Relaxed structures from a DFT study of Si on Al's site in AlN (P63mc)

They can include metastable forms and reference structures, such as a clean host or a free molecule. Learned potentials proposed many of the starting structures, and made any amorphous part.

A periodic cell (Al79N80Si, charge -1), relaxed in HSE06:
160
Lattice="-12.4285 0 0 6.2142 -5.3817 9.9579 -1.5536 13.4542 0" pbc="T T T"
Al -3.107 1.792 0.003
Al -10.858 4.444 0.004
Al -7.78 4.455 -0.001
Al -7.795 9.897 0.001
Al -9.28 1.616 0.059
Al -9.455 12.681 0.057
Si -11.897 12.862 0.18
N -10.873 -0.896 1.887
N -4.653 -0.893 1.903
N -1.56 -0.89 1.898
N -6.207 1.798 1.902
N -3.103 1.796 1.906
N 0.009 1.788 1.902
N -10.875 4.488 1.909
N -7.762 4.492 1.901
N -4.656 4.485 1.901
N -1.549 4.481 1.9
N -9.325 7.176 1.897
N -6.213 7.176 1.894
N -3.105 7.171 1.896
N 0.001 7.171 1.899
N -10.876 9.876 1.895
N -7.768 9.864 1.904
N -4.66 9.867 1.896
N -1.552 9.857 1.898
N -7.726 -0.903 1.974
N -9.306 1.836 1.977
Al -1.563 11.657 2.44
Al -10.854 0.92 2.516
Al -7.764 0.9 2.515
Al -4.659 0.896 2.493
Al -1.55 0.893 2.49
Al -9.315 3.612 2.509
Al -6.215 3.589 2.488
Al -3.103 3.587 2.489
Al 0.004 3.586 2.492
Al -10.877 6.279 2.492
Al -7.769 6.282 2.481
Al -4.66 6.279 2.481
Al -1.552 6.277 2.486
Al -9.324 8.971 2.483
Al -6.214 8.97 2.477
Al -3.106 8.969 2.476
Al 0 8.969 2.48
Al -10.845 11.666 2.511
Al -7.745 11.656 2.502
Al -4.657 11.664 2.479
N -9.323 -1.794 4.402
N -6.2 -1.797 4.405
N -3.103 -1.795 4.382
N 0.006 -1.784 4.36
N -7.761 0.902 4.415
N -4.657 0.895 4.397
N -1.551 0.896 4.394
N 1.553 0.9 4.407
N -9.321 3.607 4.413
N -6.217 3.587 4.388
N -3.102 3.586 4.388
N -0.001 3.589 4.397
N -7.774 6.28 4.375
N -4.662 6.275 4.377
N -1.555 6.278 4.385
N 1.549 6.283 4.394
N -9.325 8.968 4.382
N -6.215 8.968 4.375
N -3.105 8.97 4.377
N 0.005 8.966 4.379
Al -1.546 9.875 4.949
Al -7.758 -0.898 4.979
Al -4.65 -0.903 4.99
Al -1.55 -0.904 4.974
Al 1.55 -0.898 4.984
Al -9.316 1.806 4.983
Al -6.208 1.796 4.989
Al -3.105 1.792 4.982
Al -0.003 1.796 4.989
Al -7.764 4.496 4.993
Al -4.661 4.479 4.966
Al -1.555 4.49 4.987
Al 1.551 4.492 4.992
Al -9.32 7.174 4.986
Al -6.221 7.172 4.96
Al -3.11 7.176 4.97
Al -0.006 7.177 4.985
Al -7.77 9.863 4.969
Al -4.662 9.864 4.967
Al 1.553 9.862 4.98
N 0.02 -3.574 6.836
N -6.224 7.169 6.84
N -6.227 -3.586 6.858
N -3.114 -3.602 6.86
N 3.107 -3.588 6.876
N -7.766 -0.899 6.882
N -4.651 -0.909 6.891
N -1.557 -0.909 6.881
N 1.555 -0.891 6.881
N -6.209 1.787 6.886
N -3.106 1.788 6.882
N -0.006 1.797 6.888
N 3.108 1.8 6.885
N -7.762 4.489 6.886
N -4.662 4.466 6.855
N -1.562 4.493 6.888
N 1.547 4.489 6.89
N -9.322 7.175 6.881
N -3.123 7.175 6.862
N -0.014 7.176 6.886
Al -4.687 6.265 7.427
Al -6.236 8.951 7.429
Al -3.086 8.982 7.435
Al -6.212 -1.803 7.467
Al -3.105 -1.828 7.498
Al 0.004 -1.796 7.468
Al 3.108 -1.795 7.468
Al -7.768 0.895 7.467
Al -4.657 0.885 7.476
Al -1.557 0.886 7.472
Al 1.554 0.904 7.47
Al -6.217 3.585 7.473
Al -3.113 3.586 7.469
Al -0.009 3.596 7.478
Al 3.111 3.6 7.476
Al -7.754 6.29 7.532
Al -1.582 6.294 7.5
Al 1.549 6.287 7.481
Al -0.002 8.974 7.466
Al 3.105 8.965 7.471
N -4.756 -4.509 9.303
N -1.44 -4.417 9.286
N -4.731 6.202 9.301
N 1.57 -4.476 9.365
N 4.637 -4.483 9.368
N -3.105 -1.864 9.395
N -6.217 -1.807 9.37
N 0.018 -1.771 9.367
N 3.107 -1.791 9.37
N -4.659 0.871 9.375
N -1.561 0.883 9.371
N 1.552 0.908 9.369
N 4.656 0.886 9.368
N -6.229 3.555 9.37
N -3.121 3.581 9.369
N -0.02 3.598 9.376
N 3.102 3.588 9.373
N -7.775 6.279 9.386
N -1.617 6.313 9.396
N 1.531 6.287 9.375
Al 0.036 -3.563 9.95
Al -4.691 4.46 9.948
Al 4.668 4.522 9.944
Al 3.134 7.165 9.945
Al -6.244 -3.606 9.951
Al 1.56 -0.884 9.957
Al 4.664 -0.904 9.955
Al -6.217 1.774 9.956
Al -3.112 1.785 9.955
Al -0.01 1.797 9.952
Al 3.11 1.801 9.953
Al 1.549 4.494 9.951
Al -0.032 7.182 9.956

A periodic cell (Al79N80Si, charge +1), relaxed in HSE06:
160
Lattice="-12.4285 0 0 6.2142 -5.3817 9.9579 -1.5536 13.4542 0" pbc="T T T"
Al -12.429 1.791 -0.001
Al -3.106 1.792 -0.001
Al -1.553 4.484 -0.001
Al -1.553 9.867 0.004
Al -12.427 12.557 0.005
Al -3.108 12.557 0.005
N -10.869 -0.898 1.903
N -7.768 -0.895 1.901
N -4.663 -0.894 1.9
N -1.555 -0.904 1.904
N -9.312 1.813 1.901
N -6.224 1.814 1.902
N -3.107 1.794 1.901
N 0.002 1.791 1.901
N -10.875 4.485 1.899
N -4.66 4.486 1.899
N -1.553 4.487 1.9
N -7.768 4.597 1.931
N -9.224 7.119 1.931
N -6.311 7.119 1.931
N -3.123 7.176 1.901
N 0.017 7.175 1.901
N -10.863 9.848 1.9
N -4.672 9.848 1.9
N -7.768 9.867 1.899
N -1.552 9.863 1.903
Al -10.871 0.899 2.49
Al -7.768 0.899 2.493
Al -4.663 0.902 2.488
Al -1.554 0.893 2.492
Al -9.337 3.596 2.497
Al -6.199 3.597 2.497
Al -3.102 3.585 2.489
Al -0.005 3.584 2.489
Al -10.877 6.262 2.496
Si -7.768 6.279 2.496
Al -4.658 6.262 2.496
Al -1.553 6.279 2.488
Al -9.307 8.979 2.497
Al -6.229 8.979 2.497
Al -3.108 8.971 2.495
Al 0.001 8.97 2.495
Al -10.871 11.656 2.491
Al -7.768 11.668 2.491
Al -4.665 11.657 2.49
Al -1.552 11.66 2.493
N -7.768 6.28 4.277
N -9.32 -1.796 4.391
N -6.214 -1.794 4.391
N -3.11 -1.796 4.39
N 0.001 -1.794 4.393
N -7.768 0.899 4.392
N -4.663 0.899 4.389
N -1.554 0.897 4.393
N 1.557 0.899 4.39
N -9.32 3.593 4.387
N -6.215 3.593 4.387
N -3.108 3.59 4.39
N 0 3.589 4.39
N -4.664 6.278 4.386
N -1.553 6.28 4.388
N 1.557 6.278 4.386
N -9.318 8.966 4.386
N -6.218 8.967 4.387
N -3.108 8.97 4.392
N 0.001 8.969 4.392
Al -7.768 -0.896 4.981
Al -4.661 -0.895 4.981
Al -1.554 -0.9 4.977
Al 1.554 -0.897 4.981
Al -9.321 1.791 4.982
Al -6.214 1.791 4.981
Al -3.108 1.794 4.977
Al 0.001 1.793 4.977
Al -7.768 4.471 4.971
Al -4.656 4.483 4.984
Al -1.553 4.485 4.981
Al 1.548 4.482 4.985
Al -9.335 7.183 4.972
Al -6.201 7.184 4.972
Al -3.104 7.178 4.98
Al -0.003 7.177 4.981
Al -7.768 9.872 4.984
Al -4.659 9.869 4.982
Al -1.553 9.868 4.982
Al 1.552 9.868 4.982
N -6.214 -3.589 6.88
N -3.11 -3.589 6.882
N 0.001 -3.587 6.884
N 3.11 -3.591 6.88
N -7.767 -0.896 6.882
N -4.66 -0.895 6.885
N -1.554 -0.9 6.88
N 1.554 -0.896 6.885
N -6.214 1.797 6.882
N -3.109 1.795 6.88
N 0.003 1.795 6.88
N 3.108 1.797 6.883
N -7.767 4.498 6.861
N -4.659 4.485 6.881
N -1.553 4.484 6.884
N 1.553 4.484 6.881
N -9.311 7.168 6.861
N -6.224 7.169 6.862
N -3.109 7.175 6.879
N 0.003 7.175 6.879
Al -1.554 0.896 7.448
Al -6.215 -1.793 7.469
Al -3.108 -1.794 7.469
Al 0 -1.794 7.469
Al 3.109 -1.795 7.469
Al -7.768 0.897 7.47
Al -4.661 0.899 7.469
Al 1.554 0.898 7.469
Al -6.215 3.591 7.466
Al -3.106 3.587 7.47
Al 0 3.587 7.47
Al 3.108 3.591 7.467
Al -7.768 6.279 7.481
Al -4.662 6.278 7.467
Al -1.553 6.28 7.468
Al 1.555 6.278 7.467
Al -6.216 8.968 7.468
Al -3.107 8.969 7.469
Al 0.001 8.97 7.47
Al 3.109 8.968 7.467
N -4.659 -4.486 9.368
N -1.554 -4.484 9.37
N 1.552 -4.482 9.371
N 4.661 -4.489 9.367
N -6.214 -1.795 9.37
N -3.101 -1.788 9.38
N -0.006 -1.787 9.381
N 3.107 -1.794 9.37
N -4.654 0.901 9.381
N -1.554 0.898 9.351
N 1.547 0.901 9.381
N 4.661 0.899 9.373
N -6.217 3.59 9.366
N -3.106 3.58 9.38
N -0.001 3.58 9.38
N 3.11 3.591 9.367
N -7.767 6.279 9.372
N -4.662 6.278 9.368
N -1.554 6.279 9.369
N 1.555 6.278 9.368
Al -1.554 -0.882 9.935
Al -3.095 1.787 9.935
Al -0.013 1.787 9.935
Al -3.105 -3.588 9.955
Al -0.002 -3.587 9.956
Al -4.664 -0.899 9.955
Al 1.557 -0.899 9.955
Al -6.215 1.797 9.955
Al 3.108 1.798 9.955
Al -4.663 4.484 9.955
Al -1.554 4.489 9.955
Al 1.555 4.484 9.955
Al -3.108 7.177 9.957
Al 0 7.178 9.957

A periodic cell (Al79N80Si, net moment 1 μB), relaxed in HSE06:
160
Lattice="-12.4285 0 0 6.2142 -5.3817 9.9579 -1.5536 13.4542 0" pbc="T T T"
Al -9.319 1.671 0.037
Al -3.114 1.796 0.003
Al -10.865 4.462 0.004
Al -7.781 4.46 0
Al -4.659 4.495 -0.001
Al -12.425 7.161 0
Al -7.779 9.885 0.001
Al -4.655 9.876 0.001
Al -1.514 9.896 0.006
Al -9.422 12.621 0.033
Al -3.071 12.576 0.005
Si -12.257 12.656 0.061
N -10.894 -0.907 1.855
N -7.757 -0.902 1.934
N -4.657 -0.896 1.898
N -1.553 -0.894 1.9
N -9.322 1.808 1.939
N -6.216 1.793 1.899
N -3.106 1.794 1.903
N 0.005 1.789 1.895
N -10.875 4.486 1.907
N -7.768 4.486 1.901
N -4.659 4.484 1.9
N -1.55 4.483 1.899
N -9.323 7.177 1.899
N -6.213 7.176 1.898
N -3.102 7.178 1.896
N 0.004 7.175 1.901
N -10.876 9.873 1.892
N -7.768 9.866 1.902
N -4.657 9.868 1.899
N -1.549 9.866 1.901
Al -10.868 0.906 2.496
Al -7.77 0.897 2.502
Al -4.662 0.897 2.489
Al -1.553 0.898 2.494
Al -9.319 3.598 2.5
Al -6.216 3.588 2.487
Al -3.104 3.588 2.488
Al 0.003 3.588 2.492
Al -10.873 6.279 2.494
Al -7.768 6.279 2.483
Al -4.657 6.279 2.48
Al -1.55 6.278 2.488
Al -9.321 8.97 2.487
Al -6.213 8.972 2.481
Al -3.105 8.969 2.485
Al 0.004 8.967 2.489
Al -10.864 11.663 2.492
Al -7.759 11.66 2.49
Al -4.662 11.664 2.484
Al -1.572 11.652 2.487
N -9.331 -1.79 4.386
N -6.21 -1.792 4.392
N -3.105 -1.792 4.385
N 0.001 -1.789 4.384
N -7.766 0.9 4.401
N -4.659 0.897 4.391
N -1.552 0.896 4.393
N 1.552 0.892 4.391
N -9.318 3.598 4.406
N -6.217 3.589 4.39
N -3.101 3.586 4.387
N 0.003 3.587 4.394
N -7.768 6.281 4.383
N -4.656 6.277 4.38
N -1.55 6.279 4.388
N 1.557 6.283 4.399
N -9.325 8.969 4.388
N -6.214 8.973 4.38
N -3.104 8.971 4.384
N 0.003 8.968 4.387
Al -7.766 -0.896 4.975
Al -4.657 -0.898 4.982
Al -1.556 -0.899 4.984
Al 1.55 -0.897 4.991
Al -9.319 1.8 4.98
Al -6.211 1.795 4.981
Al -3.106 1.793 4.98
Al -0.001 1.794 4.984
Al -7.763 4.494 4.989
Al -4.658 4.48 4.965
Al -1.551 4.487 4.982
Al 1.555 4.489 4.987
Al -9.315 7.176 4.987
Al -6.212 7.177 4.953
Al -3.104 7.175 4.972
Al 0 7.175 4.986
Al -7.77 9.87 4.966
Al -4.66 9.868 4.97
Al -1.549 9.869 4.97
Al 1.552 9.867 4.978
N -6.205 7.179 6.843
N -6.222 -3.583 6.862
N -3.112 -3.595 6.869
N 0.01 -3.582 6.861
N 3.108 -3.586 6.877
N -7.769 -0.897 6.878
N -4.655 -0.903 6.884
N -1.557 -0.904 6.886
N 1.554 -0.891 6.885
N -6.21 1.791 6.882
N -3.104 1.791 6.88
N 0 1.796 6.885
N 3.11 1.804 6.884
N -7.756 4.505 6.9
N -4.657 4.473 6.861
N -1.553 4.49 6.884
N 1.555 4.489 6.887
N -9.302 7.173 6.899
N -3.112 7.173 6.871
N 0 7.175 6.889
Al -4.669 6.268 7.425
Al -6.228 8.965 7.425
Al -3.098 8.975 7.45
Al -6.214 -1.794 7.463
Al -3.109 -1.813 7.487
Al 0.001 -1.795 7.472
Al 3.108 -1.792 7.471
Al -7.767 0.898 7.466
Al -4.657 0.891 7.471
Al -1.554 0.891 7.472
Al 1.556 0.905 7.473
Al -6.208 3.584 7.468
Al -3.104 3.586 7.464
Al 0 3.593 7.473
Al 3.115 3.601 7.471
Al -7.728 6.303 7.491
Al -1.565 6.286 7.487
Al 1.56 6.283 7.476
Al 0 8.973 7.469
Al 3.107 8.975 7.468
N -4.73 -4.539 9.329
N -1.51 -4.458 9.324
N -4.739 6.244 9.328
N 1.559 -4.481 9.367
N 4.648 -4.478 9.367
N -3.116 -1.855 9.387
N -6.214 -1.8 9.366
N 0.007 -1.785 9.37
N 3.107 -1.79 9.37
N -4.656 0.882 9.371
N -1.556 0.886 9.372
N 1.56 0.913 9.372
N 4.661 0.896 9.367
N -6.214 3.57 9.368
N -3.11 3.587 9.366
N -0.002 3.599 9.374
N 3.132 3.623 9.373
N -1.599 6.301 9.387
N 1.578 6.289 9.376
N -7.614 6.369 9.429
Al -6.241 -3.587 9.952
Al 0.01 -3.58 9.951
Al 4.661 -0.897 9.957
Al -3.107 1.788 9.957
Al -0.004 1.797 9.956
Al 3.118 1.812 9.954
Al -4.67 4.46 9.951
Al -0.013 7.179 9.954
